Relaxed structures: Zr2FeSi2

A uniaxial stress strained Zr2FeSi2 along [001]. Positive strain is tensile. Indices refer to the conventional cell of the ordered crystal (C2/m). The atoms and the rest of the lattice relaxed, so that the only stress is the imposed one.

Zr2FeSi2 (C2/m), relaxed in PBEsol:
{"group": "C2/m", "cell": {"a": 9.814, "b": 3.872, "c": 9.404, "beta": 118.54}, "sites": [["Fe", "4i", 0.2228, 0.5, 0.8755], ["Si", "4i", 0.0113, 0.5, 0.3749], ["Si", "4i", 0.1483, 0.5, 0.0721], ["Zr", "4i", 0.0001, 0, 0.8274], ["Zr", "4i", 0.1866, 0, 0.6014]]}

Zr2FeSi2 (C2/m), relaxed in HSE06:
{"group": "C2/m", "cell": {"a": 9.785, "b": 3.912, "c": 9.415, "beta": 118.64}, "sites": [["Fe", "4i", 0.227, 0.5, 0.8794], ["Si", "4i", 0.0097, 0.5, 0.3728], ["Si", "4i", 0.1506, 0.5, 0.0731], ["Zr", "4i", 0.0015, 0, 0.8286], ["Zr", "4i", 0.1849, 0, 0.5987]]}

Zr2FeSi2 (C2/m), -0.5% uniaxial strain along [001], relaxed in r2SCAN:
{"group": "C2/m", "cell": {"a": 9.859, "b": 3.908, "c": 9.418, "beta": 118.47}, "sites": [["Fe", "4i", 0.2245, 0.5, 0.8769], ["Si", "4i", 0.0101, 0.5, 0.3744], ["Si", "4i", 0.149, 0.5, 0.0722], ["Zr", "4i", 0.001, 0, 0.8277], ["Zr", "4i", 0.1863, 0, 0.6004]]}

Zr2FeSi2 (C2/m), -0.5% uniaxial strain along [001], relaxed in PBEsol:
{"group": "C2/m", "cell": {"a": 9.806, "b": 3.879, "c": 9.357, "beta": 118.38}, "sites": [["Fe", "4i", 0.2234, 0.5, 0.8754], ["Si", "4i", 0.0112, 0.5, 0.3748], ["Si", "4i", 0.1482, 0.5, 0.0722], ["Zr", "4i", 0.0002, 0, 0.8274], ["Zr", "4i", 0.1864, 0, 0.6011]]}

Zr2FeSi2 (C2/m), -0.5% uniaxial strain along [001], relaxed in HSE06:
{"group": "C2/m", "cell": {"a": 9.775, "b": 3.919, "c": 9.369, "beta": 118.48}, "sites": [["Fe", "4i", 0.2276, 0.5, 0.8793], ["Si", "4i", 0.0096, 0.5, 0.3726], ["Si", "4i", 0.1506, 0.5, 0.0731], ["Zr", "4i", 0.0014, 0, 0.8285], ["Zr", "4i", 0.1848, 0, 0.5985]]}

Zr2FeSi2 (C2/m), -1% uniaxial strain along [001], relaxed in r2SCAN:
{"group": "C2/m", "cell": {"a": 9.851, "b": 3.915, "c": 9.37, "beta": 118.3}, "sites": [["Fe", "4i", 0.2251, 0.5, 0.8769], ["Si", "4i", 0.0099, 0.5, 0.3743], ["Si", "4i", 0.1489, 0.5, 0.0723], ["Zr", "4i", 0.0011, 0, 0.8276], ["Zr", "4i", 0.1861, 0, 0.6001]]}

Zr2FeSi2 (C2/m), -1% uniaxial strain along [001], relaxed in PBEsol:
{"group": "C2/m", "cell": {"a": 9.799, "b": 3.886, "c": 9.31, "beta": 118.22}, "sites": [["Fe", "4i", 0.2239, 0.5, 0.8754], ["Si", "4i", 0.0111, 0.5, 0.3745], ["Si", "4i", 0.1482, 0.5, 0.0722], ["Zr", "4i", 0.0002, 0, 0.8274], ["Zr", "4i", 0.1863, 0, 0.6008]]}

Zr2FeSi2 (C2/m), -1% uniaxial strain along [001], relaxed in HSE06:
{"group": "C2/m", "cell": {"a": 9.766, "b": 3.926, "c": 9.322, "beta": 118.32}, "sites": [["Fe", "4i", 0.2282, 0.5, 0.8791], ["Si", "4i", 0.0095, 0.5, 0.3725], ["Si", "4i", 0.1506, 0.5, 0.0731], ["Zr", "4i", 0.0013, 0, 0.8283], ["Zr", "4i", 0.1847, 0, 0.5982]]}

Zr2FeSi2 (C2/m), -1.5% uniaxial strain along [001], relaxed in r2SCAN:
{"group": "C2/m", "cell": {"a": 9.843, "b": 3.922, "c": 9.323, "beta": 118.14}, "sites": [["Fe", "4i", 0.2256, 0.5, 0.8768], ["Si", "4i", 0.0098, 0.5, 0.3741], ["Si", "4i", 0.1489, 0.5, 0.0723], ["Zr", "4i", 0.0011, 0, 0.8276], ["Zr", "4i", 0.186, 0, 0.5999]]}

Zr2FeSi2 (C2/m), -1.5% uniaxial strain along [001], relaxed in PBEsol:
{"group": "C2/m", "cell": {"a": 9.79, "b": 3.894, "c": 9.263, "beta": 118.06}, "sites": [["Fe", "4i", 0.2245, 0.5, 0.8753], ["Si", "4i", 0.011, 0.5, 0.3743], ["Si", "4i", 0.1481, 0.5, 0.0723], ["Zr", "4i", 0.0003, 0, 0.8274], ["Zr", "4i", 0.1862, 0, 0.6005]]}

Zr2FeSi2 (C2/m), -1.5% uniaxial strain along [001], relaxed in HSE06:
{"group": "C2/m", "cell": {"a": 9.756, "b": 3.933, "c": 9.275, "beta": 118.16}, "sites": [["Fe", "4i", 0.2288, 0.5, 0.879], ["Si", "4i", 0.0094, 0.5, 0.3723], ["Si", "4i", 0.1506, 0.5, 0.0732], ["Zr", "4i", 0.0013, 0, 0.8282], ["Zr", "4i", 0.1846, 0, 0.5979]]}

Zr2FeSi2 (C2/m), -1.5% uniaxial strain along [001], other dimensions held, relaxed in r2SCAN:
{"group": "C2/m", "cell": {"a": 9.833, "b": 3.902, "c": 9.323, "beta": 118.26}, "sites": [["Fe", "4i", 0.2251, 0.5, 0.8766], ["Si", "4i", 0.0099, 0.5, 0.3744], ["Si", "4i", 0.1487, 0.5, 0.0722], ["Zr", "4i", 0.0008, 0, 0.8274], ["Zr", "4i", 0.1863, 0, 0.6001]]}

Zr2FeSi2 (C2/m), -1.5% uniaxial strain along [001], other dimensions held, relaxed in PBEsol:
{"group": "C2/m", "cell": {"a": 9.78, "b": 3.872, "c": 9.263, "beta": 118.18}, "sites": [["Fe", "4i", 0.2239, 0.5, 0.8751], ["Si", "4i", 0.011, 0.5, 0.3747], ["Si", "4i", 0.1479, 0.5, 0.0721], ["Zr", "4i", 0.0001, 0, 0.1728], ["Zr", "4i", 0.1865, 0, 0.6008]]}

Zr2FeSi2 (C2/m), -1.5% uniaxial strain along [001], other dimensions held, relaxed in HSE06:
{"group": "C2/m", "cell": {"a": 9.752, "b": 3.912, "c": 9.275, "beta": 118.27}, "sites": [["Fe", "4i", 0.2281, 0.5, 0.8788], ["Si", "4i", 0.0094, 0.5, 0.3726], ["Si", "4i", 0.1504, 0.5, 0.073], ["Zr", "4i", 0.0011, 0, 0.8281], ["Zr", "4i", 0.1849, 0, 0.5982]]}
